Relaxed structures: CdY on amorphous HfSiO4

The learned potential PET-MAD made the oxide and the electrode by melting and quenching. DFT then relaxed the atoms toward forces of 0.1 eV/Å.

A periodic stack of oxide and electrode (Cd22Hf19O76Si19Y22), relaxed in r2SCAN:
158
Lattice="10.5 0 0 0 10.5 0 0 0 25.9739" pbc="T T T"
O 7.23 7.425 0.148
Si 10.078 1.949 0.222
O 6.666 2.704 0.405
O 1.048 1.259 0.496
O 5.598 9.535 0.572
O 1.867 9.196 0.695
Si 6.927 8.692 1.114
Hf 5.602 1.164 1.173
O 3.915 6.922 1.247
Hf 10.22 8.451 1.22
O 8.394 9.428 1.166
O 0.366 6.588 1.391
O 9.184 1.887 1.537
O 5.894 5.21 1.482
O 3.63 1.213 1.784
O 8.887 4.822 1.906
Hf 7.16 3.87 2.14
Si 4.458 5.69 2.117
Hf 1.966 0.058 2.253
O 3.388 4.469 2.26
O 6.901 0.63 2.47
Si 9.904 5.904 2.504
O 6.595 8.148 2.614
O 0.062 9.975 2.552
O 5.499 2.694 2.699
O 9.055 7.335 2.799
Hf 8.77 0.477 3.111
Hf 3.645 2.749 3.173
O 2.822 9.268 3.452
O 4.754 6.174 3.628
Si 7.804 7.992 3.69
O 1.893 1.447 3.803
O 0.13 5.507 3.872
O 7.127 4.425 4.09
O 8.317 9.389 4.221
O 9.184 1.633 4.662
O 7.431 6.971 4.863
Si 2.726 8.779 5
O 3.812 2.233 5.127
Si 4.183 6.274 5.128
Si 2.528 1.287 5.337
O 2.84 5.429 5.34
Si 7 5.481 5.272
O 1.391 7.926 5.271
O 3.998 7.859 5.456
Hf 0.922 5.996 5.612
O 2.779 10.223 5.848
O 5.46 5.595 5.958
O 10.431 4.216 6.328
O 1.448 1.733 6.448
Hf 9.961 2.185 6.368
O 7.761 5.059 6.65
O 10.019 6.467 7.049
Si 9.288 4.894 7.468
O 8.883 3.156 7.787
Y 5.888 4.761 8.144
Y 1.908 0.289 8.329
Cd 9.359 10.332 8.403
Cd 5.131 1.719 8.836
Cd 3.07 6.544 8.851
Cd 2.658 3.641 8.991
Y 10.474 7.347 9.024
Cd 7.245 8.252 9.061
Y 9.61 2.861 9.835
Cd 4.743 9.538 9.881
Cd 8.255 5.624 10.101
Y 7.483 0.286 11.043
Cd 6.513 3.321 11.038
Y 5.361 6.564 11.111
Cd 0.114 10.057 11.107
Cd 2.526 8.329 11.212
Y 3.452 1.768 11.454
Y 1.797 4.915 11.861
Cd 8.307 7.911 12.017
Cd 0.188 2.144 12.798
Y 5.064 9.463 12.977
Y 8.701 4.625 13.052
Cd 0.46 7.447 13.09
Cd 4.764 4.423 13.32
Cd 2.024 10.295 13.561
Y 6.38 1.885 14.128
Cd 6.652 6.86 14.159
Y 9.37 10.019 14.225
Y 3.437 6.992 14.639
Y 2.529 2.798 14.888
Y 10.491 5.944 15.781
Cd 3.971 10.361 15.79
Y 9.647 2.67 15.85
Cd 1.228 8.738 16.094
Y 6.667 9.2 16.255
Y 6.624 4.833 16.463
Cd 3.128 5.009 17.067
Cd 7.234 1.575 17.157
Cd 1.711 0.777 17.292
Y 9.563 10.052 18.018
Y 4.514 2.182 18.191
Cd 9.018 3.962 18.433
O 6.452 5.928 18.427
O 7.416 8.728 18.395
Y 3.389 8.888 18.842
Y 1.313 3.034 19.105
Si 6.874 7.354 19.111
Hf 4.636 5.652 19.65
O 2.763 6.79 19.71
O 5.364 7.732 19.656
Hf 6.797 10.47 19.735
O 4.7 0.358 19.844
O 5.344 3.692 19.865
O 10.152 8.842 19.895
O 8.137 6.936 20.06
O 0.157 6.335 20.34
Si 9.565 7.478 20.533
Si 1.715 6.107 20.737
O 6.944 1.697 20.767
O 1.834 4.488 20.822
O 2.478 10.019 20.751
O 0.579 1.931 20.971
O 3.075 2.152 21.017
Hf 8.988 2.44 21.046
Hf 0.43 10.417 21.05
Si 3.629 0.64 21.063
Si 6.269 3.191 21.115
O 7.68 3.974 21.282
O 7.308 9.249 21.261
O 4.419 5.754 21.635
O 1.899 6.738 22.225
O 9.42 7.88 22.153
O 9.389 0.662 22.284
Hf 1.726 3.091 22.385
O 4.35 0.371 22.507
O 5.467 3.051 22.49
Si 7.876 8.503 22.551
O 10.106 3.462 22.839
O 7.151 7.171 23.022
O 0.918 9.498 23.023
Hf 3.667 5.919 23.424
O 2.539 4.335 23.615
Si 8.636 0.55 23.708
O 2.252 1.483 23.707
Hf 0.604 7.447 23.685
O 7.576 1.707 23.815
O 8.056 9.537 23.8
Si 3.765 0.837 23.94
O 10.131 5.784 24.149
Si 9.536 4.284 24.174
Hf 6.212 3.067 24.344
O 7.888 4.492 24.358
O 5.225 4.871 24.467
O 4.901 7.363 24.479
Hf 6.661 6.289 24.667
O 2.365 7.248 24.655
O 3.299 10.028 24.786
O 9.746 0.815 24.926
O 4.798 1.622 24.906
Hf 1.212 10.289 24.868
O 10.418 8.632 25.204
O 10.056 3.379 25.444
Hf 3.726 8.234 25.821

A periodic stack of oxide and electrode (Cd22Hf19O76Si19Y22), relaxed in r2SCAN:
158
Lattice="10.5 0 0 0 10.5 0 0 0 26.0273" pbc="T T T"
Hf 9.924 4.164 0.044
O 1.827 7.115 0.178
O 8.804 0.488 0.315
O 1.367 3.999 0.266
O 3.796 4.949 0.295
O 2.503 9.988 0.323
O 5.07 0.335 0.545
O 3.336 2.291 0.814
O 7.443 8.291 0.905
Si 2.812 3.845 0.951
Hf 5.648 8.937 1.081
Hf 1.156 8.869 1.161
O 9.8 2.589 1.527
Hf 8.553 6.774 1.458
Si 9.554 1.003 1.653
O 0.424 0.198 1.967
O 5.508 3.298 2.001
O 9.605 4.997 1.976
O 6.942 5.686 1.954
O 4.57 7.819 2.312
Hf 4.809 1.483 2.422
O 10.027 7.906 2.448
O 2.682 4.126 2.539
Si 6.37 4.417 2.786
O 6.211 10.383 2.762
O 8.637 0.894 2.983
O 2.276 8.979 2.986
O 7.629 3.631 3.433
Hf 9.565 3.636 3.465
Si 3.587 8.168 3.504
Si 7.533 10.429 3.725
Hf 1.581 0.397 3.886
O 1.071 2.399 3.891
Si 1.979 3.798 3.935
O 8.123 8.925 3.865
O 5.406 4.987 4.005
Si 9.675 8.402 4.006
O 0.8 4.864 4.242
O 4.948 1.723 4.399
O 3.028 6.898 4.376
O 0.147 9.568 4.5
O 4.415 9.044 4.599
O 9.604 7.086 4.945
O 3.128 3.855 5.068
O 7.355 0.571 5.194
Si 4.602 4.492 5.287
O 9.291 4.005 5.453
O 2.557 0.127 5.608
Hf 10.252 5.592 5.998
Si 3.054 6.777 5.985
Si 3.768 9.646 5.958
Hf 5.906 1.526 6.075
O 5.494 3.572 6.276
O 4.321 5.787 6.325
O 1.634 6.333 6.601
O 3.226 8.256 6.733
O 4.995 10.289 6.796
Cd 8.785 3.546 8.004
Y 5.781 4.595 8.224
Y 1.367 7.838 8.399
Y 6.347 9.129 8.41
Cd 1.317 2.182 8.575
Cd 8.575 6.557 8.632
Cd 6.713 1.719 9.082
Cd 0.545 4.873 9.428
Cd 9.226 9.269 9.784
Cd 3.328 5.49 10.034
Cd 3.9 8.588 10.316
Cd 1.518 10.321 10.371
Y 9.453 1.895 10.677
Y 3.565 2.316 10.883
Y 6.132 6.572 11.178
Y 6.391 10.329 11.627
Cd 6.54 3.255 11.675
Cd 8.95 5.184 11.674
Y 1.375 7.111 11.927
Cd 1.088 3.965 12.275
Cd 8.586 8.159 12.27
Cd 3.88 4.906 12.798
Cd 3.406 9.984 12.786
Y 0.342 10.219 13.267
Y 9.238 2.889 14.045
Y 5.18 1.649 14.31
Cd 2.072 2.13 14.326
Y 6.292 4.699 14.588
Y 5.112 7.956 14.599
Y 9.239 6.731 14.748
Y 8.008 10.195 14.784
Cd 1.808 8.103 15.001
Y 2.046 5.039 15.26
Cd 2.955 10.464 15.986
Cd 9.804 4.52 16.653
Y 0.193 0.905 16.815
Y 7.519 2.394 16.949
Cd 5.587 10.351 17.039
Y 4.381 3.021 17.418
Cd 3.82 6.617 17.353
Y 0.286 7.566 17.643
Cd 8.121 9.233 17.571
Y 6.99 6.119 17.695
Y 3.254 9.231 18.874
O 0.266 1.154 19.146
O 0.969 9.135 19.334
O 4.701 2.651 19.713
O 10.147 3.75 19.721
O 7.784 5.165 19.728
O 10.134 6.547 19.726
O 2.12 2.458 20.113
Si 9.354 5.15 20.148
Si 0.216 10.412 20.282
Si 0.489 2.505 20.352
Hf 6.08 4.078 20.393
O 9.453 9.374 20.621
Si 3.575 2.015 20.694
O 3.656 0.388 20.93
O 4.833 5.467 20.885
Hf 0.695 7.771 21.002
O 2.777 8.073 21.011
O 10.249 1.33 21.326
O 1.207 10.01 21.633
O 1.452 5.827 21.657
O 9.47 5.111 21.78
Hf 3.469 6.36 21.945
O 3.848 2.847 22.056
O 0.801 3.25 22.095
O 6.966 10.458 22.106
O 6.857 3.681 22.165
O 7.375 7.504 22.236
Hf 8.489 9.136 22.323
Si 0.408 4.799 22.469
Hf 3.208 9.561 22.482
O 4.748 7.933 22.66
O 10.172 7.864 22.761
Hf 0.723 1.319 23.216
Si 6.208 7.586 23.355
O 3.411 4.998 23.523
Si 6.329 0.029 23.579
O 9.452 0 23.643
Si 3.601 3.36 23.575
O 2.381 7.488 23.639
O 4.71 0.151 23.69
O 2.142 0.02 23.852
Hf 6.597 4.162 24.042
O 0.361 5.115 24.032
O 6.056 6.136 24.083
O 6.747 8.989 24.139
O 2.414 2.427 24.169
O 7.212 1.134 24.422
O 4.956 3.064 24.413
Hf 0.401 7.237 24.617
O 9.982 2.14 24.652
Si 8.804 0.977 24.811
O 8.082 3.862 25.199
Hf 3.493 6.571 25.252
Hf 3.473 0.84 25.42
O 4.714 8.002 25.605
O 10.409 8.787 25.65
O 9.463 6.237 25.784

A periodic stack of oxide and electrode (Cd22Hf19O76Si19Y22), relaxed in r2SCAN:
158
Lattice="10.5 0 0 0 10.5 0 0 0 25.5793" pbc="T T T"
O 5.771 2.343 0.186
Hf 7.763 2.21 0.32
O 2.863 5.627 0.481
O 8.193 10.366 0.569
Hf 0.436 6.636 0.69
Hf 0.94 2.417 0.751
Si 2.377 9.549 0.881
O 5.232 7.279 1.023
O 9.265 7.54 1.148
O 1.62 8.142 1.078
Si 5.295 8.888 1.127
O 9.575 2.231 1.512
O 3.847 9.449 1.576
O 1.54 0.26 1.686
Hf 4.113 5.966 1.896
O 2.245 2.939 2.2
O 0.455 5.31 2.219
Hf 8.517 8.958 2.295
O 6.356 9.309 2.278
O 7.259 2.976 2.412
O 4.673 4 2.5
O 4.517 1.456 2.93
Si 3.588 2.751 2.999
O 10.256 9.413 3.03
O 6.583 5.56 3.075
Si 0.895 0.003 3.242
Si 6.227 3.959 3.204
O 3.199 6.615 3.448
Hf 8.912 2.071 3.601
O 7.887 0.39 3.652
Hf 5.762 0.185 3.776
O 0.242 1.354 3.799
Si 0.129 5.31 3.79
O 7.992 7.694 3.765
O 9.015 5.183 3.949
Si 7.716 6.185 4.159
O 2.109 10.044 4.175
O 4.593 9.278 4.438
O 0.767 6.634 4.484
O 3.243 3.001 4.581
O 0.755 4.029 4.631
O 6.044 3.63 4.723
Si 2.354 6.684 4.847
Si 3.194 9.449 5.216
O 8.38 2.595 5.431
Si 2.149 3.856 5.481
O 5.806 1.009 5.58
O 2.724 5.357 5.702
O 7.291 5.934 5.719
O 2.696 7.988 5.705
Hf 7.135 3.887 6.494
O 3.39 10.422 6.496
Y 7.757 0.603 6.634
Hf 4.209 1.844 6.65
O 2.282 3.029 6.864
O 5.411 3.293 7.294
Y 7.454 7.397 7.534
Cd 10.173 8.983 7.607
Y 4.267 9.773 8.548
Cd 8.81 2.419 8.865
Y 1.57 3.303 9.057
Cd 10.182 6.19 9.103
Y 5.749 2.465 9.404
Cd 7.603 5.029 9.361
Cd 1.834 8.033 9.384
Cd 7.349 9.995 9.427
Y 4.692 6.434 9.952
Y 10.492 0.02 10.287
Cd 3.053 1.159 10.74
Cd 9.622 3.834 11.224
Cd 3.712 3.962 11.433
Y 7.919 7.573 11.35
Cd 5.338 9.549 11.542
Y 1.397 6.117 11.825
Y 7.83 1.271 12.053
Cd 6.521 4.455 12.098
Cd 2.292 9.197 12.314
Y 0.999 1.994 13.113
Y 4.717 1.593 13.521
Y 4.728 7.035 13.477
Y 9.064 5.311 13.916
Y 10.023 9.242 14.015
Cd 2.774 4.354 14.143
Cd 6.69 9.55 14.243
Cd 1.781 7.057 14.842
Cd 6.056 4.391 14.964
Cd 2.746 9.976 15.18
Y 8.013 1.891 15.483
Cd 0.486 1.225 16.194
Cd 3.361 2.281 16.202
Cd 3.96 5.82 16.466
Cd 9.928 7.029 16.459
Y 6.763 7.194 16.537
Cd 8.421 4.536 16.941
Y 1.132 4.355 16.967
Y 5.433 10.491 17.125
Y 2.38 8.245 18
Y 5.627 3.711 18.119
O 6.508 8.705 18.17
Y 8.79 1.6 18.844
O 0.506 8.649 18.939
O 1.131 4.542 19.234
Si 0.881 6.212 19.189
O 8.605 9.652 19.335
Hf 8.349 5.284 19.635
Si 7.25 8.753 19.588
O 2.468 10.295 19.738
Si 4.123 9.889 19.815
O 6.514 4.546 19.999
O 3.894 8.203 20.038
Si 10.091 9.382 19.996
O 0.038 0.499 20.101
O 9.998 6.396 20.135
O 9.104 3.36 20.217
O 7.496 7.251 20.203
O 1.94 2.388 20.352
Si 1.586 0.871 20.528
O 1.824 6.453 20.685
O 3.889 4.791 20.939
O 6.663 9.376 21.015
Hf 1.937 4.249 21.115
O 7.954 1.309 21.23
O 5.523 2.321 21.371
O 4.306 10.493 21.377
O 9.996 8.731 21.463
Si 8.671 2.689 21.639
Hf 3.712 6.978 21.697
Hf 5.625 4.215 21.805
Hf 6.151 0.699 22.102
Hf 0.392 7.06 22.149
O 1.566 0.601 22.22
O 0.223 4.908 22.168
O 5.67 6.221 22.27
Hf 7.031 7.66 22.29
O 7.805 3.815 22.438
O 2.131 8.255 22.459
O 9.952 2.375 22.613
O 8.573 6.443 22.71
O 1.937 3.059 22.934
O 4.73 8.404 22.887
O 2.64 5.716 22.973
Hf 3.306 9.766 23.101
Si 0.897 1.825 23.153
O 4.625 1.003 23.674
Hf 9.395 4.849 23.659
O 7.66 8.913 23.716
O 4.651 3.729 23.767
O 7.305 0.973 24.052
O 0.081 6.525 24.278
Hf 2.651 4.418 24.42
O 0.657 1.361 24.655
Si 4.586 2.312 24.666
Si 7.302 10.012 24.818
O 2.595 9.892 24.929
O 8.386 3.796 25.063
O 0.731 4.105 25.205
O 3.116 2.558 25.348
O 5.811 9.574 25.349

A periodic stack of oxide and electrode (Cd22Hf19O76Si19Y22), relaxed in r2SCAN:
158
Lattice="10.5 0 0 0 10.5 0 0 0 25.2286" pbc="T T T"
O 3.979 3.415 0.007
Si 0.343 1.921 0.176
O 6.628 2.601 0.534
O 0.208 0.307 0.58
O 9.845 7.227 0.645
O 3.333 0.028 0.837
O 2.062 5.328 0.834
Hf 4.904 1.717 0.881
Si 8.137 2.948 0.996
O 8.354 4.549 1.061
O 1.14 2.676 1.329
O 6.888 7.325 1.331
Hf 1.127 6.971 1.507
O 4.411 5.572 1.869
O 9.241 9.41 1.946
Si 0.098 10.215 2.149
O 6.077 0.415 2.237
Hf 8.488 6.175 2.16
O 1.445 9.136 2.165
Hf 2.521 3.657 2.338
O 4.172 8.632 2.296
Si 3.031 9.747 2.252
O 8.293 2.045 2.376
O 3.909 2.369 2.42
O 10.39 6.225 2.943
Si 7.131 1.232 3.204
O 0.289 0.747 3.32
O 2.432 6.677 3.293
Hf 5.902 8.631 3.323
Si 3.988 6.041 3.395
O 3.027 0.129 3.602
O 7.865 4.966 3.61
O 7.752 7.655 3.716
O 7.77 0.036 4.144
O 1.574 3.257 4.051
O 3.659 4.62 4.101
O 5.12 6.954 4.051
O 6.463 2.256 4.236
O 10.135 8.269 4.706
Hf 0.938 6.548 4.821
O 5.163 9.7 4.796
Hf 0.197 2.022 4.896
Si 3.825 0.071 5.031
Si 8.331 4.672 5.106
Si 8.649 7.72 5.06
O 9.455 3.51 5.19
O 8.972 6.18 5.592
O 4.152 1.542 5.67
Si 8.212 10.427 5.729
O 9.796 0.306 5.823
Hf 2.805 3.684 5.849
Hf 5.946 2.491 6.131
O 7.138 4.269 6.127
O 1.766 5.348 6.145
O 7.996 8.825 6.07
Hf 0.911 9.184 6.1
O 2.773 9.951 6.117
O 1.563 2.071 6.336
O 4.639 3.951 6.61
O 7.357 0.932 6.681
Y 6.067 5.176 7.924
Y 2.592 0.78 8.04
Y 1.477 6.521 8.102
Cd 4.344 7.707 8.676
Cd 0.209 9.278 8.924
Y 7.68 1.357 8.959
Cd 9.412 4.115 8.96
Cd 1.878 3.575 9.103
Cd 5.005 2.64 9.439
Cd 8.84 6.898 9.389
Cd 5.028 10.19 9.929
Cd 0.022 1.279 10.408
Cd 2.516 8.921 10.598
Y 3.725 5.384 10.752
Cd 6.42 7.526 10.887
Cd 8.891 9.327 11.087
Y 7.274 4.431 11.193
Y 2.912 1.614 11.542
Cd 0.419 3.85 11.524
Y 0.549 6.923 11.802
Cd 6.728 0.341 12.044
Y 4.202 8.973 13.128
Y 0.721 9.933 13.132
Cd 5.248 6.002 13.345
Y 9.047 1.974 13.464
Y 5.427 2.528 13.586
Cd 9.402 5.122 13.621
Y 7.829 8.178 13.742
Y 2.075 4.226 14.116
Cd 2.729 1.221 14.614
Y 7.092 4.798 15.467
Cd 9.544 10.072 15.669
Cd 2.154 9.016 15.87
Y 10.289 6.972 15.993
Y 3.784 6.316 16.08
Cd 4.311 3.226 16.327
Cd 9.998 3.558 16.284
Cd 6.488 7.72 16.649
Y 7.327 1.509 16.706
Cd 4.397 0.297 16.848
Y 1.214 1.042 17.464
O 9.938 7.793 18.176
Si 9.525 9.508 18.158
Y 1.86 4.481 18.412
Y 5.678 4.91 18.625
Y 3.611 8.531 18.786
O 2.084 2.402 19.044
O 8.167 9.297 19.133
O 0.174 10.137 19.225
O 4.971 2.853 19.343
O 7.142 1.159 19.462
Si 0.244 7.239 19.457
O 0.153 5.626 19.639
O 1.694 7.876 19.726
O 5.703 9.244 20.073
Si 7.151 10.098 20.055
Hf 3.474 1.591 20.155
Si 6.259 2.356 20.21
O 2.852 10.184 20.355
O 7.028 3.751 20.551
O 10.04 7.845 20.851
Hf 1.083 9.574 21.001
O 2.304 5.303 21.123
O 4.136 7.357 21.053
O 5.498 1.452 21.338
Si 5.421 8.325 21.43
O 7.625 10.007 21.635
Hf 0.216 5.257 21.676
Si 3.667 5.892 21.72
O 6.658 7.325 21.669
O 0.499 0.734 21.834
O 2.67 2.201 21.862
O 4.952 4.944 21.852
O 0.265 3.386 22.025
O 8.699 5.711 22.209
Hf 8.546 7.876 22.266
Si 1.161 2.078 22.423
Hf 6.883 4.629 22.428
O 5.096 9.363 22.62
O 2.289 8.789 22.79
Hf 6.585 0.842 23.127
O 7.056 2.818 23.072
O 0.706 6.505 23.153
O 3.266 6.323 23.324
O 9.834 8.935 23.356
Si 1.952 7.39 23.574
O 1.184 1.976 24.038
O 7.646 7.785 24.166
O 4.901 0.722 24.253
Hf 3.84 9.465 24.257
O 5.993 5.71 24.41
O 7.688 10.481 24.501
O 5.001 8.043 24.915
Si 6.385 7.192 25.016
O 2.219 7.895 25.091
Hf 8.998 9.139 25.135
O 9.325 2.442 25.217
Hf 3.985 5.283 25.2

A periodic stack of oxide and electrode (Cd22Hf19O76Si19Y22), relaxed in r2SCAN:
158
Lattice="10.5 0 0 0 10.5 0 0 0 27.2218" pbc="T T T"
O 1.609 9.571 0.09
O 10.024 2.376 0.219
O 7.108 4.341 0.45
O 4.376 8.02 0.486
Si 5.842 3.393 0.785
O 4.402 4.257 0.996
O 9.523 10.152 1.205
Hf 1.029 6.254 1.451
O 7.637 6.927 1.459
O 3.152 6.195 1.746
Hf 7.904 8.92 1.714
Si 1.837 9.608 1.723
O 6.075 9.554 1.846
O 9.753 5.354 1.852
Hf 9.97 1.513 1.954
Si 4.699 8.683 1.987
O 0.979 8.25 2.109
O 5.97 2.593 2.162
O 1.815 4.16 2.293
Si 3.37 4.662 2.265
O 3.352 9.546 2.258
O 1.239 0.499 2.367
O 8.204 1.44 2.819
O 4.998 7.705 3.237
Hf 8.104 5.908 3.294
O 8.929 8.165 3.317
Si 7.059 2.468 3.375
O 7.712 3.971 3.512
O 1.255 6.282 3.57
O 0.202 2.413 3.727
O 4.097 4.431 3.682
Hf 0.525 4.434 4.061
Hf 0.235 7.925 4.176
O 1.406 9.451 4.433
Hf 1.45 0.892 4.57
O 6.314 1.876 4.677
O 9.591 5.857 4.695
O 3.246 1.462 4.839
O 6.994 6.559 4.79
Si 3.567 4.547 5.244
Hf 5.185 7.383 5.22
O 1.992 4.17 5.291
O 3.89 6.033 5.753
O 4.157 8.933 5.874
Hf 4.862 1.641 6.017
O 10.055 8.413 6.085
O 4.439 3.588 6.229
O 0.564 0.555 6.415
Y 8.446 6.821 6.559
Si 3.407 9.378 7.214
Si 0.248 9.518 7.177
O 3.668 0.477 7.311
O 1.838 8.904 7.336
Cd 8.526 4.112 8.099
Y 0.156 1.781 8.364
Y 5.144 4.218 8.402
Cd 7.043 1.652 8.554
Cd 0.956 4.971 8.647
O 3.996 8.841 8.653
Y 6.04 7.955 9.221
Y 4.219 0.709 9.514
Cd 9.496 9.668 9.502
Cd 9.548 6.811 9.589
Y 2.025 8.133 9.797
Cd 2.479 3.165 10.183
Y 7.474 5.147 11.007
Cd 5.631 2.832 11.347
Y 7.468 0.378 11.571
Y 4.081 5.8 11.735
Y 0.737 0.733 11.838
Y 0.504 4.753 12.19
Cd 6.265 8.009 12.386
Y 9.35 7.965 12.449
Cd 3.886 9.842 12.362
Cd 1.853 7.656 12.922
Y 3.358 2.641 13.244
Cd 8.571 2.797 13.158
Y 6.217 4.648 14.39
Cd 9.199 0.045 14.473
Cd 4.298 7.809 14.627
Cd 0.676 2.568 14.676
Y 5.719 0.867 14.792
Cd 9.21 5.206 14.932
Y 2.075 10.059 15.054
Cd 0.162 7.507 15.427
Y 7.402 8.032 15.374
Y 2.68 5.225 15.607
Cd 3.16 2.127 16.397
Y 8.475 2.522 16.357
Cd 5.471 3.494 17.102
Cd 5.156 6.505 17.09
Cd 2.484 7.826 17.577
Y 10.322 9.645 17.633
Cd 0.639 2.204 17.812
Cd 0.531 5.113 17.827
Y 8.007 5.767 18.128
Y 2.895 0.23 18.957
Hf 3.298 5.323 19.68
O 9.636 9.376 19.696
O 7.92 7.179 19.957
O 7.895 4.501 20.071
O 5.103 5.962 20.136
O 3.436 3.542 20.613
Si 9.007 8.181 20.631
O 1.736 1.476 20.73
Hf 10.419 0.544 20.802
O 4.195 0.946 20.952
O 9.31 2.213 20.984
O 1.954 5.961 20.967
Si 8.894 3.758 21.134
Si 3.096 2.143 21.269
Hf 6.644 5.775 21.312
O 10.217 7.332 21.298
O 10.174 4.676 21.479
O 8.387 9.269 21.724
Si 0.557 6.022 21.778
O 7.789 3.968 22.421
O 5.849 9.31 22.544
O 7.378 7.101 22.573
O 0.487 10.289 22.601
O 6.729 1.57 22.682
Hf 5.1 0.563 22.777
O 5.355 5.517 22.816
Si 7.328 8.674 22.8
O 3.256 2.088 22.941
O 0.796 6.084 23.393
Si 7.21 2.874 23.514
O 3.33 4.448 24.038
Si 0.9 9.961 24.111
Si 2.689 2.988 24.228
O 5.86 3.438 24.213
Si 4.941 4.802 24.158
O 1.097 2.996 24.292
O 7.847 9.002 24.303
O 2.505 9.952 24.379
O 8.365 2.55 24.585
O 4.945 0.589 24.794
O 0.354 8.506 24.794
O 0.063 0.402 25.249
Hf 0.893 6.516 25.29
Hf 10.058 2.805 25.515
O 5.598 8.494 25.496
O 3.253 2.402 25.621
O 5.045 5.484 25.618
O 2.791 7.407 25.596
Si 7.182 8.277 25.601
O 7.64 6.738 25.796
Hf 3.782 9.256 25.833
O 9.883 4.817 25.864
Si 4.49 1.472 26.101
Hf 10.186 9.375 26.615
O 5.629 2.37 26.785
O 8.033 9.035 26.819
O 1.854 5.506 26.88
Hf 3.785 6.217 26.924
O 10.301 7.239 27.032
O 3.977 0.301 27.065
Hf 8.511 5.675 27.184

A periodic stack of oxide and electrode (Cd22Hf19O76Si19Y22), relaxed in r2SCAN:
158
Lattice="10.5 0 0 0 10.5 0 0 0 26.0151" pbc="T T T"
O 5.246 4.135 0.087
Si 3.65 4.416 0.173
Si 6.397 7.077 0.247
O 3.092 8.629 0.161
Si 2.896 10.265 0.205
Si 6.852 4.1 0.316
O 7.251 5.686 0.348
O 3.188 5.96 0.506
O 7.329 8.344 0.492
O 9.888 8.966 0.6
Si 10.434 10.489 0.614
O 6.762 0.709 0.793
O 10.467 6.101 0.78
O 4.109 0.413 1.005
O 1.521 0.091 1.144
Si 3.593 7.386 1.108
O 5.215 7.25 1.424
O 3.214 3.51 1.453
O 7.429 3.39 1.643
Si 5.473 0.6 1.845
O 9.678 0.556 1.959
Hf 7.967 9.486 1.977
O 0.088 3.075 2.186
Hf 0.151 5.114 2.479
O 5.889 9.642 2.48
O 3.064 7.743 2.591
Hf 8.71 2.653 2.933
O 5.211 1.599 3.037
Si 3.133 3.721 3.053
Hf 1.009 1.117 3.162
O 2.097 4.983 3.223
O 7.87 7.961 3.224
O 7.827 0.637 3.483
O 2.567 2.29 3.67
O 9.116 4.525 3.673
Hf 4.96 8.263 3.699
O 0.384 6.723 3.843
O 4.417 3.9 4.001
O 4.613 6.412 4.231
O 1.32 10.11 4.23
Hf 2.529 6.784 4.469
O 10.261 1.849 4.575
O 7.631 2.72 4.82
Si 7.607 7.516 4.792
Hf 4.437 1.957 4.943
Si 7.457 1.071 5.004
O 3.539 8.631 5.036
O 7.214 5.96 5.099
O 6.369 8.474 5.225
Si 10.342 7.002 5.373
O 9.017 7.893 5.515
O 5.996 0.737 5.552
O 3.423 0.598 5.942
Hf 8.495 4.398 5.859
Hf 5.016 5.17 5.854
O 2.862 5.484 5.896
O 8.594 0.524 6.02
O 1.19 7.715 5.957
O 10.19 5.59 6.133
Si 9.944 1.447 6.163
Hf 1.985 9.748 6.17
O 4.66 3.237 6.468
O 0.592 0.616 6.942
O 9.539 2.867 6.864
Y 5.076 9.535 6.912
Y 1.655 5.736 7.769
Cd 7.227 5.322 8.342
Cd 4.678 6.428 8.518
Y 4.506 3.264 8.701
Cd 7.846 0.004 8.794
Cd 2.932 8.609 8.848
Y 9.167 3.13 9.134
Y 0.897 0.477 9.479
Cd 4.175 0.485 9.893
Cd 0.446 7.817 9.901
Cd 1.579 3.508 10.236
Y 5.789 8.321 10.79
Cd 6.551 4.201 10.937
Y 2.78 6.245 11.221
Cd 8.928 9.152 11.293
Y 7.129 1.18 11.393
Y 9.258 5.794 11.493
Cd 2.946 9.566 12.098
Cd 10.284 1.437 12.33
Y 3.964 2.562 12.396
Cd 5.412 5.856 12.85
Y 0.396 8.234 13.604
Y 1.035 3.994 13.718
Cd 5.473 0.024 13.776
Y 7.418 7.982 13.862
Y 7.247 3.601 14.039
Y 3.906 7.85 14.613
Cd 9.37 5.888 14.745
Y 2.029 0.582 14.797
Y 8.518 0.511 14.928
Cd 3.971 4.663 15.052
Cd 5.14 2.048 15.789
Cd 6.585 5.913 16.08
Cd 1.46 5.896 16.418
Y 9.503 3.793 16.843
Cd 1.833 8.711 16.803
Cd 6.272 8.737 16.768
Y 9.309 8.244 17.062
Cd 0.014 0.824 17.246
Y 2.422 2.981 17.262
Cd 4.066 10.358 17.368
Y 4.088 6.526 18.023
Y 7.103 0.894 18.085
O 9.21 4.61 19.038
O 9.177 7.399 19.413
O 2.349 3.017 19.548
Hf 0.314 3.434 19.783
Si 8.549 5.857 19.824
O 10.306 1.498 19.92
O 4.011 5.086 19.965
O 6.952 5.853 19.962
O 7.713 0.966 20.54
O 6.232 3.058 20.645
Si 3.014 3.992 20.67
Si 9.765 7.58 21.01
Si 9.222 1.462 21.1
Hf 5.756 4.908 21.244
O 0.814 7.896 21.231
O 1.609 4.589 21.339
O 9.342 5.997 21.297
Si 6.458 1.679 21.423
O 9.186 3.083 21.454
O 5.127 0.83 21.657
O 3.813 3.271 21.899
O 8.829 8.596 21.859
O 9.705 0.687 22.408
O 2.244 10.337 22.402
O 4.634 5.968 22.565
O 7.103 4.976 22.717
O 6.484 7.883 22.691
Hf 1.968 8.298 22.825
Hf 3.605 1.349 22.915
O 7.239 1.986 22.862
O 1.664 2.331 23.169
Hf 8.409 3.747 23.236
Si 7.898 8.484 23.207
Si 5.125 7.28 23.349
O 3.883 8.301 23.262
Hf 1.507 4.433 23.437
Hf 0.722 0.617 23.644
O 1.308 6.55 23.89
O 10.162 4.307 23.983
O 7.576 9.89 23.968
O 8.716 7.459 24.203
O 0.718 9.038 24.213
O 5.031 1.282 24.331
Hf 6.857 1.075 24.72
O 2.593 0.477 24.834
O 2.871 4.06 24.848
O 5.502 7.048 24.925
O 7.492 3.178 25.102
Hf 10.372 7.357 25.218
O 10.142 0.886 25.349
